Relaxed structures from a DFT study of Os on Cu's site at the 1/2⟨110⟩ edge dislocation in Cu (Fm-3m)

They can include metastable forms and reference structures, such as a clean host or a free molecule. Learned potentials proposed many of the starting structures, and made any amorphous part.

The defect in the perfect supercell (Cu287Os), relaxed in PBEsol with the first 48 atoms held:
288
Lattice="20.1574 0 0 10.0787 18.5157 0 0 0 8.7284" pbc="T T T"
Cu 5.039 6.172 0
Cu 7.559 6.172 0
Cu 10.079 6.172 0
Cu 12.598 6.172 0
Cu 8.819 2.057 0.727
Cu 16.378 8.229 0.727
Cu 18.898 8.229 0.727
Cu 21.417 8.229 0.727
Cu 18.898 14.401 0.727
Cu 7.559 4.115 1.455
Cu 10.079 4.115 1.455
Cu 17.638 10.287 1.455
Cu 20.157 10.287 1.455
Cu 8.819 0 2.182
Cu 6.299 6.172 2.182
Cu 8.819 6.172 2.182
Cu 11.339 6.172 2.182
Cu 18.898 12.344 2.182
Cu 15.118 8.229 2.91
Cu 17.638 8.229 2.91
Cu 20.157 8.229 2.91
Cu 22.677 8.229 2.91
Cu 8.819 4.115 3.637
Cu 18.898 10.287 3.637
Cu 5.039 6.172 4.364
Cu 7.559 6.172 4.364
Cu 10.079 6.172 4.364
Cu 12.598 6.172 4.364
Cu 8.819 2.057 5.092
Cu 16.378 8.229 5.092
Cu 18.898 8.229 5.092
Cu 21.417 8.229 5.092
Cu 18.898 14.401 5.092
Cu 7.559 4.115 5.819
Cu 10.079 4.115 5.819
Cu 17.638 10.287 5.819
Cu 20.157 10.287 5.819
Cu 8.819 0 6.546
Cu 6.299 6.172 6.546
Cu 8.819 6.172 6.546
Cu 11.339 6.172 6.546
Cu 18.898 12.344 6.546
Cu 15.118 8.229 7.274
Cu 17.638 8.229 7.274
Cu 20.157 8.229 7.274
Cu 22.677 8.229 7.274
Cu 8.819 4.115 8.001
Cu 18.898 10.287 8.001
Cu 0.016 0.023 0.007
Cu 2.53 0.005 0.002
Cu 5.044 0.002 0.002
Cu 7.56 0.001 0
Cu 10.077 0.001 0
Cu 12.594 0 0.002
Cu 15.108 0.004 0.003
Cu 17.625 0.024 0.007
Cu 15.118 6.172 -0.001
Cu 17.637 6.175 -0.001
Cu 20.158 6.174 -0.001
Cu 7.559 12.335 0.004
Cu 10.081 12.333 0.005
Cu 12.601 12.343 -0.001
Cu 15.121 12.344 -0.001
Cu 17.64 12.343 -0.001
Cu 20.158 12.343 -0.001
Cu 22.677 12.343 -0.001
Cu 1.267 2.067 0.729
Cu 3.784 2.06 0.73
Cu 6.301 2.058 0.729
Cu 11.336 2.058 0.728
Cu 13.853 2.059 0.729
Cu 16.371 2.066 0.729
Cu 18.897 2.07 0.725
Cu 6.298 8.228 0.728
Cu 8.819 8.227 0.73
Cu 11.339 8.228 0.729
Cu 13.86 8.228 0.728
Cu 23.936 8.228 0.728
Cu 8.821 14.38 0.744
Cu 11.348 14.398 0.731
Cu 13.863 14.402 0.725
Cu 16.381 14.402 0.725
Cu 21.417 14.401 0.727
Cu 23.936 14.401 0.725
Cu 26.451 14.396 0.733
Cu 2.524 4.121 1.456
Cu 5.04 4.115 1.455
Cu 12.597 4.114 1.456
Cu 15.114 4.119 1.456
Cu 17.637 4.119 1.453
Cu 20.158 4.12 1.454
Cu 7.559 10.283 1.458
Cu 10.081 10.282 1.459
Cu 12.601 10.285 1.455
Cu 15.119 10.288 1.455
Cu 22.677 10.287 1.455
Cu 25.196 10.285 1.455
Cu 10.097 16.46 1.477
Cu 12.612 16.461 1.455
Cu 15.125 16.46 1.457
Cu 17.64 16.459 1.455
Cu 20.156 16.458 1.454
Cu 22.672 16.458 1.457
Cu 25.185 16.458 1.455
Cu 27.704 16.458 1.478
Cu 1.268 0.007 2.185
Cu 3.786 0.003 2.185
Cu 6.302 0.002 2.183
Cu 11.336 0.001 2.183
Cu 13.852 0.001 2.186
Cu 16.369 0.004 2.186
Cu 18.897 0.008 2.182
Cu 3.781 6.175 2.183
Cu 13.857 6.173 2.183
Cu 16.378 6.173 2.182
Cu 18.898 6.175 2.18
Cu 21.418 6.174 2.182
Cu 8.82 12.336 2.191
Cu 11.341 12.343 2.183
Cu 13.861 12.345 2.181
Cu 16.381 12.344 2.181
Cu 21.417 12.343 2.181
Cu 23.937 12.344 2.18
Cu 26.457 12.342 2.184
Cu 2.524 2.061 2.911
Cu 5.042 2.06 2.913
Cu 7.56 2.059 2.91
Cu 10.078 2.058 2.91
Cu 12.595 2.058 2.912
Cu 15.114 2.059 2.911
Cu 17.635 2.06 2.905
Cu 20.159 2.06 2.905
Cu 5.04 8.23 2.911
Cu 7.559 8.227 2.911
Cu 10.079 8.227 2.911
Cu 12.598 8.231 2.911
Cu 10.083 14.398 2.918
Cu 12.603 14.403 2.908
Cu 15.122 14.401 2.907
Cu 17.64 14.401 2.909
Cu 20.158 14.4 2.909
Cu 22.675 14.4 2.908
Cu 25.194 14.4 2.909
Cu 27.715 14.398 2.919
Cu 3.78 4.115 3.638
Cu 6.3 4.116 3.638
Cu 11.338 4.116 3.638
Cu 13.857 4.114 3.638
Cu 16.378 4.114 3.636
Cu 18.897 4.12 3.632
Cu 21.416 4.115 3.635
Cu 6.301 10.286 3.639
Cu 8.819 10.28 3.642
Cu 11.339 10.287 3.638
Cu 13.86 10.287 3.636
Cu 16.379 10.285 3.636
Cu 21.416 10.285 3.636
Cu 23.936 10.286 3.636
Cu 11.351 16.459 3.638
Cu 13.866 16.459 3.636
Cu 16.382 16.459 3.637
Cu 18.898 16.458 3.637
Cu 21.413 16.458 3.636
Cu 23.93 16.457 3.638
Cu 26.445 16.458 3.637
Cu 28.977 16.458 3.637
Cu 0.002 0.003 4.355
Cu 2.523 0.001 4.366
Cu 5.042 0.001 4.366
Cu 7.559 0.001 4.365
Cu 10.078 0 4.364
Cu 12.595 0 4.367
Cu 17.634 0.003 4.357
Cu 15.118 6.17 4.363
Cu 17.637 6.174 4.363
Cu 20.158 6.173 4.363
Cu 22.676 6.171 4.363
Cu 7.558 12.341 4.37
Cu 10.082 12.341 4.37
Cu 12.603 12.342 4.364
Cu 15.122 12.343 4.362
Cu 17.639 12.343 4.364
Cu 20.157 12.343 4.363
Cu 22.674 12.341 4.361
Cu 25.193 12.34 4.364
Cu 25.193 18.514 4.366
Cu 1.26 2.058 5.09
Cu 3.78 2.057 5.093
Cu 6.301 2.058 5.093
Cu 11.336 2.057 5.093
Cu 13.856 2.055 5.093
Cu 16.376 2.058 5.091
Cu 18.897 2.065 5.083
Cu 6.298 8.227 5.092
Cu 8.819 8.226 5.094
Cu 11.339 8.228 5.092
Cu 13.86 8.227 5.091
Cu 23.935 8.226 5.09
Cu 8.82 14.393 5.092
Cu 11.348 14.396 5.089
Cu 13.864 14.4 5.088
Cu 16.381 14.4 5.091
Cu 21.415 14.399 5.09
Cu 23.932 14.398 5.089
Cu 26.448 14.394 5.089
Cu 2.52 4.116 5.819
Cu 5.039 4.114 5.819
Cu 12.598 4.113 5.819
Cu 15.116 4.116 5.819
Cu 17.636 4.119 5.815
Cu 20.158 4.118 5.816
Cu 7.558 10.281 5.82
Cu 10.08 10.282 5.821
Cu 12.603 10.282 5.818
Cu 15.12 10.287 5.818
Cu 22.676 10.286 5.819
Cu 25.193 10.28 5.818
Cu 10.092 16.458 5.797
Cu 12.611 16.458 5.819
Cu 15.124 16.459 5.817
Cu 17.639 16.459 5.819
Cu 20.156 16.458 5.819
Cu 22.671 16.457 5.817
Cu 25.184 16.456 5.82
Cu 27.699 16.456 5.798
Cu 1.266 0.004 6.542
Cu 3.781 0 6.549
Cu 6.3 0 6.547
Cu 11.336 0 6.548
Cu 13.854 -0.001 6.549
Cu 16.369 0.003 6.543
Cu 18.896 0.02 6.531
Cu 3.781 6.173 6.546
Cu 13.857 6.173 6.546
Cu 16.377 6.173 6.545
Cu 18.898 6.174 6.544
Cu 21.418 6.173 6.545
Cu 8.82 12.331 6.549
Cu 11.346 12.335 6.545
Cu 13.864 12.341 6.545
Cu 16.381 12.344 6.546
Cu 21.416 12.343 6.545
Cu 23.933 12.341 6.545
Cu 26.45 12.333 6.545
Cu 2.519 2.059 7.276
Cu 5.04 2.058 7.274
Cu 7.559 2.058 7.274
Cu 10.077 2.058 7.274
Cu 12.595 2.057 7.274
Cu 15.116 2.058 7.275
Cu 17.636 2.068 7.269
Cu 20.158 2.065 7.27
Cu 5.039 8.229 7.275
Cu 7.559 8.226 7.274
Cu 10.079 8.226 7.275
Cu 12.598 8.229 7.275
Cu 10.093 14.377 7.268
Cu 12.609 14.397 7.271
Cu 15.123 14.401 7.272
Cu 17.64 14.4 7.273
Cu 20.157 14.4 7.273
Cu 22.673 14.399 7.272
Cu 25.187 14.396 7.272
Cu 27.701 14.377 7.268
Cu 3.78 4.116 8.001
Cu 6.299 4.116 8.001
Cu 11.338 4.115 8.001
Cu 13.857 4.115 8.002
Cu 16.377 4.117 8
Cu 18.897 4.123 7.999
Cu 21.417 4.117 7.999
Cu 6.3 10.283 8.003
Cu 8.819 10.277 8.004
Cu 11.34 10.284 8.002
Cu 13.86 10.286 8.001
Cu 16.379 10.286 8.001
Cu 21.417 10.285 8.001
Cu 23.937 10.285 8.001
Cu 11.369 16.458 8.001
Cu 13.873 16.459 8.001
Cu 16.384 16.459 8.001
Cu 18.898 16.459 8.001
Cu 21.412 16.458 8.002
Cu 23.923 16.458 8.002
Cu 26.427 16.458 8.002
Os 28.977 16.458 8.002
Cu 22.677 6.172 8.727
Cu 25.197 12.342 8.727
